Relaxed crystal structures

Zr4FeZn3 (P4/mmm), relaxed in r2SCAN:
{"group": "P4/mmm", "cell": {"a": 3.296, "c": 13.209}, "sites": [["Zr", "2g", 0, 0, 0.1162], ["Zr", "2g", 0, 0, 0.3727], ["Fe", "1c", 0.5, 0.5, 0], ["Zn", "1d", 0.5, 0.5, 0.5], ["Zn", "2h", 0.5, 0.5, 0.2456]]}

Zr3NiO (Cmcm), relaxed in r2SCAN:
{"group": "Cmcm", "cell": {"a": 3.334, "b": 10.944, "c": 8.79}, "sites": [["Zr", "4c", 0, 0.0658, 0.25], ["Zr", "8f", 0, 0.3649, 0.0595], ["Ni", "4c", 0, 0.7558, 0.25], ["O", "4a", 0, 0, 0]]}

Zn2Co3O8 (P63mc), relaxed in r2SCAN:
{"group": "P6_3mc", "cell": {"a": 5.637, "c": 9.22}, "sites": [["Zn", "2b", "1/3", "2/3", 0], ["Zn", "2b", "1/3", "2/3", 0.3979], ["Co", "6c", 0.1638, 0.8362, 0.6821], ["O", "2a", 0, 0, 0.0759], ["O", "2b", "1/3", "2/3", 0.7888], ["O", "6c", 0.1573, 0.8427, 0.2805], ["O", "6c", 0.4815, 0.5185, 0.5669]]}

Zn2Co3O8 (P4332), relaxed in r2SCAN:
{"group": "P4_332", "cell": {"a": 8.067}, "sites": [["Zn", "8c", 0.0052, 0.0052, 0.0052], ["Co", "12d", 0.125, 0.379, 0.871], ["O", "8c", 0.3857, 0.3857, 0.3857], ["O", "24e", 0.1546, 0.8521, 0.1112]]}

Zn2Mn3O8 (P4332), relaxed in r2SCAN:
{"group": "P4_332", "cell": {"a": 8.169}, "sites": [["Zn", "8c", 0.0061, 0.0061, 0.0061], ["Mn", "12d", 0.125, 0.3768, 0.8732], ["O", "8c", 0.3847, 0.3847, 0.3847], ["O", "24e", 0.1538, 0.8558, 0.1124]]}

Zr4FeZn3 (Im-3m), relaxed in r2SCAN:
{"group": "Im-3m", "cell": {"a": 6.605}, "sites": [["Fe", "2a", 0, 0, 0], ["Zn", "6b", 0, 0.5, 0.5], ["Zr", "8c", 0.25, 0.25, 0.25]]}
